Relaxed crystal structures

Ho3Tl4 (R-3), relaxed in r2SCAN:
{"group": "R-3", "cell": {"a": 14.102, "c": 6.423}, "sites": [["Ho", "18f", 0.0463, 0.2171, 0.2225], ["Tl", "3a", 0, 0, 0], ["Tl", "3b", 0, 0, 0.5], ["Tl", "18f", 0.0534, 0.2597, 0.6993]]}

HoBeSi (P63/mmc), relaxed in r2SCAN:
{"group": "P6_3/mmc", "cell": {"a": 3.857, "c": 7.997}, "sites": [["Ho", "2a", 0, 0, 0], ["Be", "2c", "1/3", "2/3", 0.25], ["Si", "2d", "1/3", "2/3", 0.75]]}

HoBeSi (I41md), relaxed in r2SCAN:
{"group": "I4_1md", "cell": {"a": 3.916, "c": 13.423}, "sites": [["Ho", "4a", 0, 0, 0], ["Be", "4a", 0, 0, 0.5828], ["Si", "4a", 0, 0, 0.4167]]}

HoBeGe (P63/mmc), relaxed in r2SCAN:
{"group": "P6_3/mmc", "cell": {"a": 3.894, "c": 8.044}, "sites": [["Ho", "2a", 0, 0, 0], ["Be", "2c", "1/3", "2/3", 0.25], ["Ge", "2d", "1/3", "2/3", 0.75]]}

Ho3ScBe4Si4 (P-3m1), relaxed in r2SCAN:
{"group": "P-3m1", "cell": {"a": 3.833, "c": 15.683}, "sites": [["Sc", "1a", 0, 0, 0], ["Ho", "2c", 0, 0, 0.2443], ["Ho", "1b", 0, 0, 0.5], ["Be", "2d", "1/3", "2/3", 0.1155], ["Si", "2d", "1/3", "2/3", 0.8837], ["Si", "2d", "1/3", "2/3", 0.3722], ["Be", "2d", "1/3", "2/3", 0.6281]]}

Ho3Cu2Si4 (P-62m), relaxed in r2SCAN:
{"group": "P-62m", "cell": {"a": 6.89, "c": 4.018}, "sites": [["Ho", "3f", 0.6706, 0, 0], ["Cu", "2d", "1/3", "2/3", 0.5], ["Si", "1b", 0, 0, 0.5], ["Si", "3g", 0.3401, 0, 0.5]]}

Ho3YBe4Si4 (P-3m1), relaxed in r2SCAN:
{"group": "P-3m1", "cell": {"a": 3.861, "c": 16.035}, "sites": [["Y", "1a", 0, 0, 0], ["Ho", "2c", 0, 0, 0.2508], ["Ho", "1b", 0, 0, 0.5], ["Be", "2d", "1/3", "2/3", 0.1267], ["Si", "2d", "1/3", "2/3", 0.8734], ["Si", "2d", "1/3", "2/3", 0.3754], ["Be", "2d", "1/3", "2/3", 0.6246]]}

HoBeSi (P-6m2), relaxed in r2SCAN:
{"group": "P-6m2", "cell": {"a": 3.86, "c": 4}, "sites": [["Ho", "1a", 0, 0, 0], ["Be", "1d", "1/3", "2/3", 0.5], ["Si", "1f", "2/3", "1/3", 0.5]]}

HoBeSi (P63/mmc), relaxed in r2SCAN:
{"group": "P6_3/mmc", "cell": {"a": 3.861, "c": 15.983}, "sites": [["Ho", "2a", 0, 0, 0], ["Ho", "2b", 0, 0, 0.25], ["Be", "4f", "1/3", "2/3", 0.127], ["Si", "4f", "1/3", "2/3", 0.624]]}

HoBeSi (P4/nmm), relaxed in r2SCAN:
{"group": "P4/nmm", "origin": 2, "cell": {"a": 3.901, "c": 6.617}, "sites": [["Ho", "2c", 0.25, 0.25, 0.6695], ["Be", "2a", 0.75, 0.25, 0], ["Si", "2c", 0.25, 0.25, 0.203]]}
